Relaxed surfaces of TeAs2Mg4 (Fd-3m)

Miller indices refer to the conventional cell with roughly a = 11.2 Å. A slab's termination, or an adsorbate's site, needn't be the most stable one. Unless it was free, the lattice is the bulk crystal's, which may come from another functional.

A (100) slab (16 As, 32 Mg and 8 Te atoms), relaxed in r2SCAN+rVV10 with the first 26 atoms held:
56
Lattice="8.0222 0 0 0 16.0444 0 0 0 25.6651" pbc="T T F"
Mg 4.011 0.321 11.188
Mg 4.011 3.69 11.188
Mg 4.011 8.343 11.188
Mg 4.011 11.712 11.188
As 2.006 2.006 11.414
As 6.017 2.006 11.414
As 2.006 10.028 11.414
As 6.017 10.028 11.414
Mg 0 0.321 11.641
Mg 0 3.69 11.641
Mg 0 8.343 11.641
Mg 0 11.712 11.641
Te 4.011 6.017 12.833
Te 4.011 14.039 12.833
Mg 1.685 2.006 14.024
Mg 6.338 2.006 14.024
Mg 1.685 10.028 14.024
Mg 6.338 10.028 14.024
As 0 0 14.251
As 0 4.011 14.251
As 0 8.022 14.251
As 0 12.033 14.251
Mg 1.685 6.017 14.478
Mg 6.338 6.017 14.478
Mg 1.685 14.039 14.478
Mg 6.338 14.039 14.478
Te 0 2.006 7.297
As 4.011 0.019 8.547
As 4.011 3.992 8.547
As 4.011 7.973 8.491
As 4.011 12.082 8.491
Mg 2.448 5.9 8.689
Mg 5.574 5.9 8.689
Mg 2.448 14.156 8.689
Mg 5.574 14.156 8.689
Mg 2.237 2.006 8.757
Mg 5.785 2.006 8.757
Mg 2.548 10.028 8.906
Mg 5.475 10.028 8.906
Te 0 6.095 10.008
Te 0 13.96 10.008
Te 4.011 10.028 15.605
Te 4.011 2.006 15.652
Mg 0 7.355 16.759
Mg 4.011 7.487 16.79
Mg 4.011 12.569 16.79
Mg 0 12.701 16.759
Mg 0 4.164 16.896
Mg 0 15.892 16.896
Mg 4.011 4.361 17.12
As 2.043 5.981 17.148
As 5.979 5.981 17.148
As 2.043 14.075 17.148
As 5.979 14.075 17.148
Mg 4.011 15.695 17.12
Te 0 2.006 18.454

A (100) slab (8 As, 16 Mg and 4 Te atoms), relaxed in r2SCAN+rVV10 with the first 14 atoms held:
28
Lattice="8.0222 0 0 0 8.0222 0 0 0 24.4739" pbc="T T F"
Mg 2.006 2.326 9.996
Mg 2.006 5.696 9.996
As 0 4.011 10.223
As 4.011 4.011 10.223
Mg 6.017 2.326 10.45
Mg 6.017 5.696 10.45
Te 2.006 0 11.641
Mg 4.332 4.011 12.833
Mg 7.701 4.011 12.833
As 6.017 2.006 13.059
As 6.017 6.017 13.059
Mg 4.332 0 13.286
Mg 7.701 0 13.286
Te 2.006 4.011 14.478
As 2.006 1.999 7.205
As 2.006 6.024 7.205
Mg 0.482 0 7.572
Mg 3.529 0 7.572
Mg 0.474 4.011 7.731
Mg 3.537 4.011 7.731
Te 6.017 0 8.742
Mg 2.006 1.562 15.849
Mg 6.017 1.696 15.775
Mg 6.017 6.326 15.775
Mg 2.006 6.46 15.849
As 0.02 0 15.883
As 3.991 0 15.883
Te 6.017 4.011 17.14

A (211) slab (20 As, 40 Mg and 10 Te atoms), relaxed in r2SCAN+rVV10 with the first 26 atoms held:
70
Lattice="8.0222 0 0 0 19.6503 0 0 0 25.8991" pbc="T T F"
Mg 0.321 17.882 10.819
Mg 3.69 17.882 10.819
Mg 6.017 4.782 11.421
As 2.006 0 11.792
Mg 2.006 4.52 11.792
Te 2.006 7.369 11.792
As 6.017 9.825 11.792
Te 2.006 12.281 11.792
Mg 2.006 15.131 11.792
Mg 6.017 14.869 12.162
Mg 0.321 1.769 12.764
Mg 3.69 1.769 12.764
As 0 16.375 12.95
As 4.011 16.375 12.95
Mg 4.332 11.332 13.135
Mg 7.701 11.332 13.135
Mg 2.006 17.882 13.737
Te 6.017 0.819 14.107
As 2.006 3.275 14.107
Te 6.017 5.731 14.107
Mg 6.017 8.581 14.107
As 6.017 13.1 14.107
Mg 6.017 17.62 14.107
Mg 2.006 8.319 14.478
Mg 4.332 14.869 15.08
Mg 7.701 14.869 15.08
As 2.006 13.402 6.777
Te 2.005 5.76 7.065
Mg 2.003 8.486 7.677
Mg 6.02 8.555 7.7
As 0.026 9.902 8.254
As 3.985 9.895 8.251
Mg 0.506 14.708 8.292
Mg 3.505 14.711 8.29
Mg 2.008 11.654 8.545
Mg 0.016 5.211 8.819
Mg 3.997 5.21 8.816
Mg 6.013 11.196 9.383
As 6.017 6.587 9.471
Te 6.015 13.987 9.51
As 2.005 16.458 9.479
Te 6.016 18.766 9.479
Mg 2.007 1.749 10.02
Mg 6.017 1.663 10.17
Mg 4.263 8.524 10.418
Mg 7.77 8.525 10.418
As 4.014 3.279 10.517
As 8.02 3.277 10.517
As 3.991 9.719 15.144
As 0.015 9.861 15.399
Mg 0.279 4.641 15.51
Mg 3.75 4.656 15.517
Mg 5.97 11.387 16.043
Mg 1.987 11.476 16.169
Mg 2.048 1.977 16.43
Te 1.967 14.16 16.402
Te 2.006 18.862 16.372
As 2.058 6.521 16.532
As 6.011 16.375 16.534
Mg 0.037 7.988 17.14
Mg 5.999 1.454 17.155
Mg 4.601 18.339 17.225
Mg 7.423 18.346 17.217
Mg 4.014 8.049 17.389
As 3.987 10.594 17.525
As 8.017 3.079 17.623
As 4.048 3.151 17.67
Mg 1.985 4.523 18.214
Mg 6.07 4.563 18.172
Te 6.154 7.168 18.889

A (111) slab (16 As, 32 Mg and 8 Te atoms), relaxed in r2SCAN+rVV10 with the first 22 atoms held:
56
Lattice="8.0222 0 0 0 13.8949 0 0 0 27.4202" pbc="T T F"
Mg 6.017 3.474 11.68
Mg 2.006 10.421 11.68
Mg 0.321 0.185 11.942
Mg 3.69 0.185 11.942
Mg 2.006 3.103 11.942
Mg 4.332 7.133 11.942
Mg 7.701 7.133 11.942
Mg 6.017 10.051 11.942
Te 2.006 5.79 12.891
Te 6.017 12.737 12.891
As 2.006 1.158 13.71
As 6.017 8.105 13.71
Te 6.017 3.474 14.529
Te 2.006 10.421 14.529
Mg 0.321 2.131 15.479
Mg 3.69 2.131 15.479
Mg 6.017 6.16 15.479
Mg 4.332 9.078 15.479
Mg 7.701 9.078 15.479
Mg 2.006 13.108 15.479
Mg 2.006 5.79 15.741
Mg 6.017 12.737 15.741
As 6.017 3.46 6.895
Te 6.017 12.768 7.853
Te 2.006 5.706 8.037
Mg 6.017 1.66 8.643
Mg 4.421 4.374 8.612
Mg 7.612 4.374 8.612
Mg 4.062 11.636 9.279
Mg 7.971 11.636 9.279
Mg 2.006 1.314 9.407
Mg 2.006 7.95 9.393
Mg 6.017 7.982 9.368
As 0.006 9.3 10.344
As 4.006 9.3 10.344
As 2.006 12.729 10.335
As 4.053 2.293 10.479
As 7.98 2.293 10.479
As 6.017 5.765 10.479
As 2.006 3.498 16.942
As 0.042 6.97 16.941
As 3.969 6.97 16.941
As 6.017 10.43 17.085
As 4.017 13.858 17.076
As 8.017 13.858 17.076
Mg 6.017 1.313 18.027
Mg 6.017 7.949 18.013
Mg 2.006 1.281 18.053
Mg 0.051 11.522 18.141
Mg 3.96 11.522 18.141
Mg 0.41 4.889 18.808
Mg 3.601 4.889 18.808
Mg 2.006 7.603 18.777
Te 6.017 3.558 19.383
Te 2.006 10.39 19.567
As 2.006 5.803 20.525

A (210) slab (20 As, 40 Mg and 10 Te atoms), relaxed in r2SCAN+rVV10 with the first 26 atoms held:
70
Lattice="11.3451 0 0 -5.6726 12.6842 0 0 0 26.6744" pbc="T T F"
Mg 2.609 9.183 11.168
As 2.836 2.537 11.27
As 0 8.879 11.27
Mg -2.609 8.575 11.371
Mg 0.227 2.638 11.574
Te 4.254 6.976 11.904
Mg 0.227 11.314 12.234
Mg 8.736 5.378 12.437
As 0 5.074 12.538
As 2.836 11.416 12.538
Mg 2.609 4.769 12.64
Mg 5.446 11.517 12.843
Te 7.091 3.171 13.172
Mg -0.227 7.509 13.502
Mg 2.609 1.573 13.705
As 0 1.268 13.807
As -2.836 7.611 13.807
Mg 8.736 0.964 13.908
Mg 5.899 7.712 14.111
Te -1.418 12.05 14.441
Mg 0.227 3.704 14.771
Mg 3.063 10.452 14.973
As 2.836 3.805 15.075
As 5.673 10.147 15.075
Mg -3.063 9.843 15.176
Mg 5.446 3.907 15.379
As 2.689 1.384 7.29
As 5.652 7.577 7.309
Mg 7.32 5.74 7.599
Mg 0.662 2.717 7.733
Mg 5.146 1.496 7.827
Mg 3.184 7.585 7.786
Te 1.264 5.521 8.107
Mg 5.447 9.721 8.62
As 2.88 10.026 8.596
As 5.881 3.809 8.716
Mg 3.254 3.573 8.864
Mg 0.42 10.237 9.173
Te 9.97 1.806 9.378
Mg 2.89 0.379 9.698
Mg 5.791 6.422 9.734
As -0.012 12.656 9.85
As 8.505 6.268 9.896
Mg 8.083 3.718 9.986
Mg 2.654 12.232 10.053
Mg -0.229 6.411 10.33
Te -4.248 10.776 10.606
Mg 5.381 2.329 11.026
Te 1.387 8.264 15.609
Mg 5.446 12.549 16.071
As 5.632 6.336 16.319
Mg 8.209 6.749 16.352
As 2.826 12.669 16.356
Mg 2.917 6.077 16.671
Mg 5.852 0.104 16.931
Te -1.397 4.474 16.938
Mg 8.195 2.372 17.114
Mg 5.855 8.814 17.374
Mg 3.245 2.805 17.515
As 5.804 2.61 17.632
As -2.847 8.943 17.646
Mg -0.302 9.242 17.718
Te 1.329 0.783 18.198
Mg 5.109 4.948 18.483
Mg 2.435 11.127 18.521
Mg 0.657 3.592 18.629
Mg -2.493 11.299 18.594
As 2.637 4.99 19.009
As -0.021 11.376 19.069
Te 3.998 9.14 19.254
